Relaxed surfaces of Sc2Rh5CuB2 (P4/mbm)

Miller indices refer to the conventional cell with roughly a = 9.2 Å, c = 3.0 Å. A slab's termination, or an adsorbate's site, needn't be the most stable one. Unless it was free, the lattice is the bulk crystal's, which may come from another functional.

A (110) slab (8 B, 4 Cu, 20 Rh and 8 Sc atoms), relaxed in RPBE:
40
Lattice="3.0936 0 0 0 13.2103 0 0 0 28.1103" pbc="T T F"
Cu 0 0.036 7.478
Rh 1.547 11.319 8.536
Sc 0 3.269 8.58
Rh 1.547 8.397 8.627
B 0 9.845 8.936
Rh 1.547 0.986 9.301
Rh 1.547 5.678 9.308
B 0 1.627 10.737
Rh 1.547 3.312 10.724
B 0 5.014 10.66
Sc 0 7.609 10.846
Rh 1.547 9.903 10.809
Sc 0 12.199 10.775
Rh 1.547 0.972 12.126
Rh 1.547 5.613 12.157
B 0 9.928 12.417
Sc 0 3.317 13.067
Rh 1.547 11.32 13.121
Rh 1.547 8.533 13.158
Cu 0 0.012 14.058
Cu 0 6.617 14.052
Rh 1.547 1.928 14.953
Rh 1.547 4.715 14.989
Sc 0 9.922 15.043
B 0 3.323 15.693
Rh 1.547 7.578 15.984
Rh 1.547 12.218 15.953
Sc 0 1.004 17.264
Rh 1.547 3.298 17.302
Sc 0 5.594 17.335
B 0 8.233 17.373
Rh 1.547 9.917 17.386
B 0 11.619 17.451
Rh 1.547 7.591 18.809
Rh 1.547 12.284 18.802
B 0 3.24 19.174
Rh 1.547 1.792 19.484
Sc 0 9.874 19.53
Rh 1.547 4.714 19.574
Cu 0 6.641 20.632

A (110) slab with H added as an adsorbate (16 B, 8 Cu, 1 H, 40 Rh and 16 Sc atoms), relaxed in RPBE with the first 54 atoms held:
81
Lattice="6.1872 0 0 0 13.2103 0 0 0 28.1103" pbc="T T F"
Cu 0 0.036 6.228
Cu 3.094 0.036 6.228
Sc 0 3.269 7.33
Sc 3.094 3.269 7.33
Rh 1.547 11.319 7.286
Rh 4.64 11.319 7.286
Rh 1.547 8.397 7.377
Rh 4.64 8.397 7.377
B 0 9.845 7.686
B 3.094 9.845 7.686
Rh 1.547 0.986 8.051
Rh 4.64 0.986 8.051
Rh 1.547 5.678 8.058
Rh 4.64 5.678 8.058
B 0 5.014 9.41
B 3.094 5.014 9.41
B 0 1.627 9.487
B 3.094 1.627 9.487
Rh 1.547 3.312 9.474
Rh 4.64 3.312 9.474
Sc 0 12.199 9.525
Sc 3.094 12.199 9.525
Sc 0 7.609 9.596
Sc 3.094 7.609 9.596
Rh 1.547 9.903 9.559
Rh 4.64 9.903 9.559
Rh 1.547 0.972 10.876
Rh 4.64 0.972 10.876
Rh 1.547 5.613 10.907
Rh 4.64 5.613 10.907
B 0 9.928 11.167
B 3.094 9.928 11.167
Sc 0 3.317 11.817
Sc 3.094 3.317 11.817
Rh 1.547 8.533 11.908
Rh 4.64 8.533 11.908
Rh 1.547 11.32 11.871
Rh 4.64 11.32 11.871
Cu 0 0.012 12.808
Cu 3.094 0.012 12.808
Cu 0 6.617 12.802
Cu 3.094 6.617 12.802
Rh 1.547 1.928 13.703
Rh 4.64 1.928 13.703
Rh 1.547 4.715 13.739
Rh 4.64 4.715 13.739
Sc 0 9.922 13.793
Sc 3.094 9.922 13.793
B 0 3.323 14.443
B 3.094 3.323 14.443
Rh 1.547 7.578 14.734
Rh 4.64 7.578 14.734
Rh 1.547 12.218 14.703
Rh 4.64 12.218 14.703
Sc 0.004 1.006 16.011
Sc 3.09 1.006 16.011
Rh 1.547 3.301 16.05
Rh 4.64 3.296 16.055
Sc -0.001 5.592 16.076
Sc 3.094 5.592 16.076
B 0.001 8.229 16.122
B 3.092 8.229 16.122
Rh 1.547 9.927 16.142
Rh 4.64 9.912 16.136
B 3.108 11.609 16.186
B 6.173 11.609 16.186
Rh 4.64 12.286 17.543
Rh 1.547 7.589 17.556
Rh 4.64 7.584 17.561
Rh 1.547 12.267 17.566
B 3.112 3.252 17.917
B 6.169 3.252 17.917
Rh 4.64 1.794 18.243
Rh 1.547 1.814 18.265
Rh 1.547 4.702 18.32
Rh 4.64 4.733 18.32
Sc 3.094 9.864 18.284
Sc 6.187 9.864 18.284
H 1.547 0.115 18.938
Cu 0.012 6.645 19.387
Cu 3.082 6.645 19.387

A (110) slab with H added as an adsorbate (16 B, 8 Cu, 1 H, 40 Rh and 16 Sc atoms), relaxed in RPBE with the first 54 atoms held:
81
Lattice="6.1872 0 0 0 13.2103 0 0 0 28.1103" pbc="T T F"
Cu 0 0.036 6.228
Cu 3.094 0.036 6.228
Sc 0 3.269 7.33
Sc 3.094 3.269 7.33
Rh 1.547 11.319 7.286
Rh 4.64 11.319 7.286
Rh 1.547 8.397 7.377
Rh 4.64 8.397 7.377
B 0 9.845 7.686
B 3.094 9.845 7.686
Rh 1.547 0.986 8.051
Rh 4.64 0.986 8.051
Rh 1.547 5.678 8.058
Rh 4.64 5.678 8.058
B 0 5.014 9.41
B 3.094 5.014 9.41
B 0 1.627 9.487
B 3.094 1.627 9.487
Rh 1.547 3.312 9.474
Rh 4.64 3.312 9.474
Sc 0 12.199 9.525
Sc 3.094 12.199 9.525
Sc 0 7.609 9.596
Sc 3.094 7.609 9.596
Rh 1.547 9.903 9.559
Rh 4.64 9.903 9.559
Rh 1.547 0.972 10.876
Rh 4.64 0.972 10.876
Rh 1.547 5.613 10.907
Rh 4.64 5.613 10.907
B 0 9.928 11.167
B 3.094 9.928 11.167
Sc 0 3.317 11.817
Sc 3.094 3.317 11.817
Rh 1.547 8.533 11.908
Rh 4.64 8.533 11.908
Rh 1.547 11.32 11.871
Rh 4.64 11.32 11.871
Cu 0 0.012 12.808
Cu 3.094 0.012 12.808
Cu 0 6.617 12.802
Cu 3.094 6.617 12.802
Rh 1.547 1.928 13.703
Rh 4.64 1.928 13.703
Rh 1.547 4.715 13.739
Rh 4.64 4.715 13.739
Sc 0 9.922 13.793
Sc 3.094 9.922 13.793
B 0 3.323 14.443
B 3.094 3.323 14.443
Rh 1.547 7.578 14.734
Rh 4.64 7.578 14.734
Rh 1.547 12.218 14.703
Rh 4.64 12.218 14.703
Sc 3.099 1.008 16.01
Sc 6.182 1.008 16.01
Rh 1.547 3.301 16.05
Rh 4.64 3.3 16.055
Sc 0.001 5.595 16.075
Sc 3.093 5.595 16.075
B 0.002 8.232 16.129
B 3.091 8.232 16.129
Rh 1.547 9.922 16.142
Rh 4.64 9.903 16.113
B 0.007 11.617 16.17
B 3.087 11.617 16.17
Rh 1.547 12.311 17.526
Rh 1.547 7.588 17.558
Rh 4.64 7.601 17.568
Rh 4.64 12.219 17.555
B 3.095 3.255 17.914
B 6.186 3.255 17.914
Rh 1.547 1.8 18.231
Rh 4.64 1.803 18.233
Rh 1.547 4.726 18.317
Rh 4.64 4.733 18.317
Sc 3.11 9.893 18.283
Sc 6.17 9.893 18.283
H 4.64 11.43 19.114
Cu 0.002 6.651 19.389
Cu 3.092 6.651 19.389

A (110) slab with H added as an adsorbate (16 B, 8 Cu, 1 H, 40 Rh and 16 Sc atoms), relaxed in RPBE with the first 54 atoms held:
81
Lattice="6.1872 0 0 0 13.2103 0 0 0 28.1103" pbc="T T F"
Cu 0 0.036 6.228
Cu 3.094 0.036 6.228
Sc 0 3.269 7.33
Sc 3.094 3.269 7.33
Rh 1.547 11.319 7.286
Rh 4.64 11.319 7.286
Rh 1.547 8.397 7.377
Rh 4.64 8.397 7.377
B 0 9.845 7.686
B 3.094 9.845 7.686
Rh 1.547 0.986 8.051
Rh 4.64 0.986 8.051
Rh 1.547 5.678 8.058
Rh 4.64 5.678 8.058
B 0 5.014 9.41
B 3.094 5.014 9.41
B 0 1.627 9.487
B 3.094 1.627 9.487
Rh 1.547 3.312 9.474
Rh 4.64 3.312 9.474
Sc 0 12.199 9.525
Sc 3.094 12.199 9.525
Sc 0 7.609 9.596
Sc 3.094 7.609 9.596
Rh 1.547 9.903 9.559
Rh 4.64 9.903 9.559
Rh 1.547 0.972 10.876
Rh 4.64 0.972 10.876
Rh 1.547 5.613 10.907
Rh 4.64 5.613 10.907
B 0 9.928 11.167
B 3.094 9.928 11.167
Sc 0 3.317 11.817
Sc 3.094 3.317 11.817
Rh 1.547 8.533 11.908
Rh 4.64 8.533 11.908
Rh 1.547 11.32 11.871
Rh 4.64 11.32 11.871
Cu 0 0.012 12.808
Cu 3.094 0.012 12.808
Cu 0 6.617 12.802
Cu 3.094 6.617 12.802
Rh 1.547 1.928 13.703
Rh 4.64 1.928 13.703
Rh 1.547 4.715 13.739
Rh 4.64 4.715 13.739
Sc 0 9.922 13.793
Sc 3.094 9.922 13.793
B 0 3.323 14.443
B 3.094 3.323 14.443
Rh 1.547 7.578 14.734
Rh 4.64 7.578 14.734
Rh 1.547 12.218 14.703
Rh 4.64 12.218 14.703
Sc 0 1.01 15.962
Sc 3.094 0.998 16.031
Rh 1.551 3.298 16.053
Rh 4.637 3.298 16.053
Sc 0 5.591 16.075
Sc 3.094 5.592 16.064
B 0 8.221 16.12
B 3.094 8.232 16.125
Rh 1.549 9.919 16.145
Rh 4.638 9.919 16.145
B 0 11.582 16.151
B 3.094 11.62 16.2
Rh 1.556 7.58 17.558
Rh 4.631 7.58 17.558
Rh 1.492 12.286 17.558
Rh 4.695 12.286 17.558
B 3.094 3.228 17.929
B 0 3.292 17.909
Rh 1.511 1.796 18.24
Rh 4.676 1.796 18.24
H 0 0.26 18.285
Rh 1.558 4.718 18.322
Rh 4.63 4.718 18.322
Sc 0 9.754 18.297
Sc 3.094 9.963 18.282
Cu 0 6.635 19.38
Cu 3.094 6.653 19.397

A (311) slab (16 B, 8 Cu, 40 Rh and 16 Sc atoms), relaxed in RPBE:
80
Lattice="9.84 0 0 -2.9178 12.8404 0 0 0 23.4588" pbc="T T F"
Rh -0.873 10.513 7.795
Rh 2.413 2.389 8.142
B 1.422 4.149 8.149
Sc -0.232 7.747 8.129
Sc 4.615 9.743 8.23
Cu 6.882 6.135 8.452
Rh 6.966 8.749 8.463
B 6.826 1.409 8.628
Rh -0.535 4.908 8.552
Rh 1.923 6.198 8.616
B 7.065 10.875 8.578
Cu 0.532 12.6 8.552
Rh 5.321 12.713 8.63
Sc 4.159 4.29 8.746
Rh 6.945 3.502 8.794
Rh 4.455 7.221 8.803
Sc -0.086 2.095 8.934
B 2.598 8.244 9.006
Rh 1.563 10.121 8.967
Rh 4.945 1.66 9.493
Rh -1.877 12.497 9.655
B 0.401 5.975 10.142
Sc 3.293 11.993 10.174
Rh 1.489 4.041 10.288
Sc -1.114 9.82 10.285
Rh 5.973 10.733 10.447
Cu 2.514 1.632 10.578
B 5.8 3.324 10.586
Rh -1.523 6.956 10.576
B 8.977 0.048 10.658
Rh 7.417 1.682 10.726
Rh 0.996 8.106 10.655
Cu 5.935 8.099 10.716
Rh 5.873 5.473 10.836
Rh 3.527 9.226 10.752
Sc 3.169 6.28 11.045
Sc 8.616 4.134 11.098
Rh 0.609 12.133 11.143
B 1.644 10.213 11.15
Rh 3.91 3.638 11.652
Rh 0.095 1.657 11.807
Rh 0.478 6.002 12.316
B -0.557 7.922 12.309
Sc 5.229 1.16 12.361
Sc -2.082 11.856 12.414
Rh 5.054 12.662 12.623
Rh 6.428 3.612 12.732
Rh 7.4 8.909 12.707
Cu 4.992 10.036 12.743
B 4.867 5.246 12.8
Rh 0.09 10.029 12.803
B 8.044 1.97 12.873
Cu 1.49 3.663 12.881
Rh 2.61 11.179 12.883
Rh 4.954 7.402 13.012
Rh 2.516 1.254 13.171
Sc 2.201 8.315 13.173
Sc 7.634 6.142 13.285
B 0.685 12.16 13.317
Rh 2.964 5.638 13.803
Rh 8.9 3.634 13.966
Sc 4.09 3.2 14.525
Rh -0.476 8.014 14.492
B -1.511 9.891 14.453
Sc -0.155 1.005 14.713
Rh 6.9 1.793 14.665
Rh 6.472 10.915 14.656
B 7.019 3.886 14.83
Rh 5.605 5.422 14.829
Rh -0.837 11.937 14.842
Rh 4.539 0.386 14.907
Cu 0.554 5.535 14.907
B 3.862 7.26 14.881
Rh 3.961 9.386 14.995
Cu 4.044 12 15.006
Sc 6.312 8.392 15.229
B 2.583 1.145 15.31
Rh 1.591 2.906 15.317
Sc 1.319 10.388 15.33
Rh 1.96 7.622 15.664

A (311) slab with H added as an adsorbate (16 B, 8 Cu, 1 H, 40 Rh and 16 Sc atoms), relaxed in RPBE with the first 45 atoms held:
81
Lattice="9.84 0 0 -2.9178 12.8404 0 0 0 23.4588" pbc="T T F"
Rh -0.873 10.513 6.545
Rh 2.413 2.389 6.892
B 1.422 4.149 6.899
Sc -0.232 7.747 6.879
Sc 4.615 9.743 6.98
Cu 6.882 6.135 7.202
Rh 6.966 8.749 7.213
Rh -0.535 4.908 7.302
B 7.065 10.875 7.328
Cu 0.532 12.6 7.302
B 6.826 1.409 7.378
Rh 1.923 6.198 7.366
Rh 5.321 12.713 7.38
Rh 6.945 3.502 7.544
Sc 4.159 4.29 7.496
Rh 4.455 7.221 7.553
Sc -0.086 2.095 7.684
Rh 1.563 10.121 7.717
B 2.598 8.244 7.756
Rh 4.945 1.66 8.243
Rh -1.877 12.497 8.405
B 0.401 5.975 8.892
Sc 3.293 11.993 8.924
Rh 1.489 4.041 9.038
Sc -1.114 9.82 9.035
Rh 5.973 10.733 9.197
Cu 2.514 1.632 9.328
B 5.8 3.324 9.336
Rh -1.523 6.956 9.326
B 8.977 0.048 9.408
Rh 0.996 8.106 9.405
Rh 7.417 1.682 9.476
Cu 5.935 8.099 9.466
Rh 3.527 9.226 9.502
Rh 5.873 5.473 9.586
Sc 8.616 4.134 9.848
Sc 3.169 6.28 9.795
B 1.644 10.213 9.9
Rh 0.609 12.133 9.893
Rh 3.91 3.638 10.402
Rh 0.095 1.657 10.557
Sc 5.229 1.16 11.111
Rh 0.478 6.002 11.066
B -0.557 7.922 11.059
Sc -2.082 11.856 11.164
Rh 5.056 12.658 11.368
Rh 6.43 3.612 11.485
B 4.877 5.247 11.543
Rh 7.398 8.92 11.454
Cu 4.975 10.028 11.519
B 8.049 1.968 11.622
Cu 1.48 3.658 11.632
Rh 0.092 10.026 11.557
Rh 2.609 11.181 11.632
Rh 4.96 7.404 11.753
Rh 2.514 1.264 11.924
Sc 2.219 8.32 11.934
Sc 7.632 6.144 12.026
B 0.677 12.163 12.063
Rh 2.963 5.619 12.532
Rh 8.895 3.639 12.724
Rh -0.487 7.99 13.232
B -1.499 9.893 13.201
Sc 4.102 3.196 13.287
Rh 6.903 1.789 13.412
Rh 6.477 10.919 13.399
Sc -0.153 1.014 13.458
B 7.009 3.88 13.582
Rh 5.602 5.426 13.571
B 3.888 7.221 13.613
Rh -0.848 11.952 13.592
Rh 4.539 0.386 13.654
Cu 0.577 5.544 13.657
Cu 4.053 12.001 13.746
Rh 3.97 9.362 13.817
Sc 6.333 8.386 13.975
B 2.582 1.15 14.064
Rh 1.607 2.916 14.072
Sc 1.3 10.412 14.059
Rh 2.013 7.615 14.428
H 2.779 9.076 15.188

A (311) slab with H added as an adsorbate (16 B, 8 Cu, 1 H, 40 Rh and 16 Sc atoms), relaxed in RPBE with the first 45 atoms held:
81
Lattice="9.84 0 0 -2.9178 12.8404 0 0 0 23.4588" pbc="T T F"
Rh -0.873 10.513 6.545
Rh 2.413 2.389 6.892
B 1.422 4.149 6.899
Sc -0.232 7.747 6.879
Sc 4.615 9.743 6.98
Cu 6.882 6.135 7.202
Rh 6.966 8.749 7.213
Rh -0.535 4.908 7.302
B 7.065 10.875 7.328
Cu 0.532 12.6 7.302
B 6.826 1.409 7.378
Rh 1.923 6.198 7.366
Rh 5.321 12.713 7.38
Rh 6.945 3.502 7.544
Sc 4.159 4.29 7.496
Rh 4.455 7.221 7.553
Sc -0.086 2.095 7.684
Rh 1.563 10.121 7.717
B 2.598 8.244 7.756
Rh 4.945 1.66 8.243
Rh -1.877 12.497 8.405
B 0.401 5.975 8.892
Sc 3.293 11.993 8.924
Rh 1.489 4.041 9.038
Sc -1.114 9.82 9.035
Rh 5.973 10.733 9.197
Cu 2.514 1.632 9.328
B 5.8 3.324 9.336
Rh -1.523 6.956 9.326
B 8.977 0.048 9.408
Rh 0.996 8.106 9.405
Rh 7.417 1.682 9.476
Cu 5.935 8.099 9.466
Rh 3.527 9.226 9.502
Rh 5.873 5.473 9.586
Sc 8.616 4.134 9.848
Sc 3.169 6.28 9.795
B 1.644 10.213 9.9
Rh 0.609 12.133 9.893
Rh 3.91 3.638 10.402
Rh 0.095 1.657 10.557
Sc 5.229 1.16 11.111
Rh 0.478 6.002 11.066
B -0.557 7.922 11.059
Sc -2.082 11.856 11.164
Rh 7.393 8.904 11.445
Rh 5.05 12.662 11.374
Rh 6.429 3.614 11.481
B 4.867 5.251 11.547
Cu 5.005 10.044 11.502
B 8.043 1.972 11.622
Cu 1.492 3.66 11.63
Rh 0.086 10.04 11.566
Rh 2.613 11.177 11.632
Rh 4.95 7.407 11.756
Rh 2.505 1.24 11.926
Sc 2.204 8.318 11.919
Sc 7.631 6.137 12.027
B 0.692 12.156 12.073
Rh 2.965 5.641 12.556
Rh 8.899 3.638 12.716
B -1.517 9.88 13.142
Rh -0.482 7.999 13.231
Sc 4.09 3.208 13.268
Rh 6.892 1.801 13.414
Rh 6.488 10.918 13.449
Sc -0.161 1.023 13.456
B 7.019 3.893 13.583
Rh 5.607 5.425 13.578
B 3.863 7.262 13.631
Rh -0.852 11.925 13.631
Rh 4.535 0.388 13.654
Cu 0.558 5.534 13.657
Rh 3.966 9.386 13.738
Cu 4.026 12.005 13.756
Sc 6.321 8.375 13.966
B 2.599 1.164 14.053
Rh 1.603 2.918 14.071
Sc 1.346 10.394 14.079
Rh 1.958 7.629 14.407
H -2.522 11.99 14.565

A (311) slab with H added as an adsorbate (16 B, 8 Cu, 1 H, 40 Rh and 16 Sc atoms), relaxed in RPBE with the first 45 atoms held:
81
Lattice="9.84 0 0 -2.9178 12.8404 0 0 0 23.4588" pbc="T T F"
Rh -0.873 10.513 6.545
Rh 2.413 2.389 6.892
B 1.422 4.149 6.899
Sc -0.232 7.747 6.879
Sc 4.615 9.743 6.98
Cu 6.882 6.135 7.202
Rh 6.966 8.749 7.213
Rh -0.535 4.908 7.302
B 7.065 10.875 7.328
Cu 0.532 12.6 7.302
B 6.826 1.409 7.378
Rh 1.923 6.198 7.366
Rh 5.321 12.713 7.38
Rh 6.945 3.502 7.544
Sc 4.159 4.29 7.496
Rh 4.455 7.221 7.553
Sc -0.086 2.095 7.684
Rh 1.563 10.121 7.717
B 2.598 8.244 7.756
Rh 4.945 1.66 8.243
Rh -1.877 12.497 8.405
B 0.401 5.975 8.892
Sc 3.293 11.993 8.924
Rh 1.489 4.041 9.038
Sc -1.114 9.82 9.035
Rh 5.973 10.733 9.197
Cu 2.514 1.632 9.328
B 5.8 3.324 9.336
Rh -1.523 6.956 9.326
B 8.977 0.048 9.408
Rh 0.996 8.106 9.405
Rh 7.417 1.682 9.476
Cu 5.935 8.099 9.466
Rh 3.527 9.226 9.502
Rh 5.873 5.473 9.586
Sc 8.616 4.134 9.848
Sc 3.169 6.28 9.795
B 1.644 10.213 9.9
Rh 0.609 12.133 9.893
Rh 3.91 3.638 10.402
Rh 0.095 1.657 10.557
Sc 5.229 1.16 11.111
Rh 0.478 6.002 11.066
B -0.557 7.922 11.059
Sc -2.082 11.856 11.164
Rh 5.05 12.66 11.373
Rh 6.43 3.609 11.484
B 4.877 5.247 11.548
Rh 7.408 8.901 11.466
Rh 0.089 10.023 11.546
Cu 4.994 10.033 11.49
B 8.044 1.963 11.62
Cu 1.491 3.67 11.63
Rh 2.601 11.177 11.639
Rh 4.969 7.399 11.765
Rh 2.521 1.267 11.917
Sc 2.205 8.305 11.928
Sc 7.652 6.141 12.055
B 0.688 12.161 12.067
Rh 2.971 5.638 12.554
Rh 8.9 3.625 12.714
B -1.535 9.93 13.206
Sc 4.106 3.203 13.278
Rh -0.527 8.064 13.308
Rh 6.9 1.781 13.412
Rh 6.453 10.937 13.404
Sc -0.141 1.013 13.458
B 7.021 3.875 13.583
Rh 5.614 5.422 13.578
Cu 0.53 5.555 13.645
B 3.906 7.238 13.65
Rh -0.843 11.956 13.58
Rh 4.531 0.384 13.659
Rh 3.973 9.359 13.733
Cu 4.021 11.984 13.756
Sc 6.353 8.396 13.999
B 2.581 1.165 14.053
Rh 1.603 2.93 14.067
Sc 1.261 10.333 14.103
Rh 1.935 7.611 14.388
H 0.349 8.358 14.915

A (110) slab with CO added as an adsorbate (16 B, 1 C, 8 Cu, 1 O, 40 Rh and 16 Sc atoms), relaxed in r2SCAN with the first 54 atoms held:
82
Lattice="6.0982 0 0 0 13.033 0 0 0 27.933" pbc="T T F"
Cu 0 0.019 6.271
Cu 3.049 0.019 6.271
Sc 0 3.236 7.308
Sc 3.049 3.236 7.308
Rh 1.525 11.167 7.264
Rh 4.574 11.167 7.264
Rh 1.525 8.262 7.361
Rh 4.574 8.262 7.361
B 0 9.696 7.639
B 3.049 9.696 7.639
Rh 1.525 0.976 8.023
Rh 4.574 0.976 8.023
Rh 1.525 5.608 8.03
Rh 4.574 5.608 8.03
B 0 1.607 9.45
B 3.049 1.607 9.45
Rh 1.525 3.271 9.439
Rh 4.574 3.271 9.439
B 0 4.954 9.369
B 3.049 4.954 9.369
Rh 1.525 9.768 9.51
Rh 4.574 9.768 9.51
Sc 0 12.033 9.474
Sc 3.049 12.033 9.474
Sc 0 7.511 9.563
Sc 3.049 7.511 9.563
Rh 1.525 0.952 10.824
Rh 4.574 0.952 10.824
Rh 1.525 5.549 10.855
Rh 4.574 5.549 10.855
B 0 9.8 11.098
B 3.049 9.8 11.098
Sc 0 3.278 11.741
Sc 3.049 3.278 11.741
Rh 1.525 8.413 11.839
Rh 4.574 8.413 11.839
Rh 1.525 11.181 11.797
Rh 4.574 11.181 11.797
Cu 0 0.015 12.719
Cu 3.049 0.015 12.719
Cu 0 6.531 12.714
Cu 3.049 6.531 12.714
Rh 1.525 1.896 13.594
Rh 4.574 1.896 13.594
Rh 1.525 4.664 13.636
Rh 4.574 4.664 13.636
Sc 0 9.794 13.692
Sc 3.049 9.794 13.692
B 0 3.283 14.335
B 3.049 3.283 14.335
Rh 1.525 7.468 14.608
Rh 4.574 7.468 14.608
Rh 1.525 12.066 14.578
Rh 4.574 12.066 14.578
Sc 0 0.998 15.866
Sc 3.047 0.999 15.865
Rh 4.574 3.244 15.927
Rh 1.525 3.254 15.931
Sc 3.05 5.513 15.932
Sc 6.097 5.513 15.932
B 3.05 8.114 15.978
B 6.098 8.114 15.978
Rh 1.525 9.778 15.998
Rh 4.573 9.803 16.014
B 0.02 11.452 16.013
B 3.028 11.452 16.014
Rh 1.524 7.482 17.414
Rh 4.574 7.493 17.409
Rh 1.524 12.127 17.372
Rh 4.572 12.113 17.448
B 0.024 3.232 17.776
B 3.024 3.233 17.776
Rh 1.523 1.774 18.094
Rh 4.572 1.805 18.15
Sc 0.005 9.707 18.129
Sc 3.044 9.699 18.13
Rh 1.524 4.699 18.158
Rh 4.573 4.663 18.157
Cu 3.066 6.552 19.18
Cu 6.08 6.553 19.18
C 4.559 12.93 19.18
O 4.55 0.049 20.343

A (110) slab with CO added as an adsorbate (16 B, 1 C, 8 Cu, 1 O, 40 Rh and 16 Sc atoms), relaxed in r2SCAN with the first 54 atoms held:
82
Lattice="6.0982 0 0 0 13.033 0 0 0 27.933" pbc="T T F"
Cu 0 0.019 6.271
Cu 3.049 0.019 6.271
Sc 0 3.236 7.308
Sc 3.049 3.236 7.308
Rh 1.525 11.167 7.264
Rh 4.574 11.167 7.264
Rh 1.525 8.262 7.361
Rh 4.574 8.262 7.361
B 0 9.696 7.639
B 3.049 9.696 7.639
Rh 1.525 0.976 8.023
Rh 4.574 0.976 8.023
Rh 1.525 5.608 8.03
Rh 4.574 5.608 8.03
B 0 1.607 9.45
B 3.049 1.607 9.45
Rh 1.525 3.271 9.439
Rh 4.574 3.271 9.439
B 0 4.954 9.369
B 3.049 4.954 9.369
Rh 1.525 9.768 9.51
Rh 4.574 9.768 9.51
Sc 0 12.033 9.474
Sc 3.049 12.033 9.474
Sc 0 7.511 9.563
Sc 3.049 7.511 9.563
Rh 1.525 0.952 10.824
Rh 4.574 0.952 10.824
Rh 1.525 5.549 10.855
Rh 4.574 5.549 10.855
B 0 9.8 11.098
B 3.049 9.8 11.098
Sc 0 3.278 11.741
Sc 3.049 3.278 11.741
Rh 1.525 8.413 11.839
Rh 4.574 8.413 11.839
Rh 1.525 11.181 11.797
Rh 4.574 11.181 11.797
Cu 0 0.015 12.719
Cu 3.049 0.015 12.719
Cu 0 6.531 12.714
Cu 3.049 6.531 12.714
Rh 1.525 1.896 13.594
Rh 4.574 1.896 13.594
Rh 1.525 4.664 13.636
Rh 4.574 4.664 13.636
Sc 0 9.794 13.692
Sc 3.049 9.794 13.692
B 0 3.283 14.335
B 3.049 3.283 14.335
Rh 1.525 7.468 14.608
Rh 4.574 7.468 14.608
Rh 1.525 12.066 14.578
Rh 4.574 12.066 14.578
Sc 3.058 1.008 15.827
Sc 6.089 1.008 15.827
Rh 1.525 3.258 15.918
Rh 4.574 3.259 15.921
Sc -0.001 5.504 15.917
Sc 3.05 5.504 15.917
B 3.054 8.114 15.969
B 6.094 8.114 15.969
Rh 1.524 9.79 16.032
Rh 4.573 9.78 16.026
B 3.067 11.457 16.028
B 6.081 11.458 16.029
Rh 4.574 12.169 17.343
Rh 1.525 7.442 17.396
Rh 4.574 7.457 17.415
Rh 1.524 12.132 17.465
B 3.054 3.208 17.777
B 6.094 3.208 17.777
Rh 1.525 1.776 18.053
Rh 4.574 1.763 18.061
Rh 1.525 4.664 18.156
Rh 4.574 4.665 18.155
Sc 0.012 9.562 18.202
Sc 3.037 9.557 18.204
C 1.527 11.375 19.105
Cu 0.006 6.515 19.176
Cu 3.043 6.515 19.176
O 1.526 10.38 19.837

A (110) slab (16 B, 8 Cu, 40 Rh and 16 Sc atoms), relaxed in HSE06+D4 with the first 54 atoms held:
80
Lattice="6.0982 0 0 0 13.033 0 0 0 27.933" pbc="T T F"
Cu 0 0.019 6.271
Cu 3.049 0.019 6.271
Sc 0 3.236 7.308
Sc 3.049 3.236 7.308
Rh 1.525 11.167 7.264
Rh 4.574 11.167 7.264
Rh 1.525 8.262 7.361
Rh 4.574 8.262 7.361
B 0 9.696 7.639
B 3.049 9.696 7.639
Rh 1.525 0.976 8.023
Rh 4.574 0.976 8.023
Rh 1.525 5.608 8.03
Rh 4.574 5.608 8.03
B 0 1.607 9.45
B 3.049 1.607 9.45
Rh 1.525 3.271 9.439
Rh 4.574 3.271 9.439
B 0 4.954 9.369
B 3.049 4.954 9.369
Rh 1.525 9.768 9.51
Rh 4.574 9.768 9.51
Sc 0 12.033 9.474
Sc 3.049 12.033 9.474
Sc 0 7.511 9.563
Sc 3.049 7.511 9.563
Rh 1.525 0.952 10.824
Rh 4.574 0.952 10.824
Rh 1.525 5.549 10.855
Rh 4.574 5.549 10.855
B 0 9.8 11.098
B 3.049 9.8 11.098
Sc 0 3.278 11.741
Sc 3.049 3.278 11.741
Rh 1.525 8.413 11.839
Rh 4.574 8.413 11.839
Rh 1.525 11.181 11.797
Rh 4.574 11.181 11.797
Cu 0 0.015 12.719
Cu 3.049 0.015 12.719
Cu 0 6.531 12.714
Cu 3.049 6.531 12.714
Rh 1.525 1.896 13.594
Rh 4.574 1.896 13.594
Rh 1.525 4.664 13.636
Rh 4.574 4.664 13.636
Sc 0 9.794 13.692
Sc 3.049 9.794 13.692
B 0 3.283 14.335
B 3.049 3.283 14.335
Rh 1.525 7.468 14.608
Rh 4.574 7.468 14.608
Rh 1.525 12.066 14.578
Rh 4.574 12.066 14.578
Sc 0 0.992 15.821
Sc 3.049 0.992 15.821
Rh 1.525 3.251 15.875
Rh 4.574 3.251 15.875
Sc 0 5.524 15.89
Sc 3.049 5.524 15.89
B 0 8.117 15.948
B 3.049 8.117 15.948
Rh 1.525 9.784 15.956
Rh 4.574 9.784 15.956
B 0 11.46 16.023
B 3.049 11.46 16.023
Rh 1.525 12.124 17.349
Rh 4.574 12.124 17.349
Rh 1.525 7.487 17.355
Rh 4.574 7.487 17.355
B 0 3.209 17.661
B 3.049 3.209 17.661
Rh 1.525 1.771 17.996
Rh 4.574 1.771 17.996
Sc 0 9.731 18.049
Sc 3.049 9.731 18.049
Rh 1.525 4.674 18.069
Rh 4.574 4.674 18.069
Cu 0 6.578 19.154
Cu 3.049 6.578 19.154
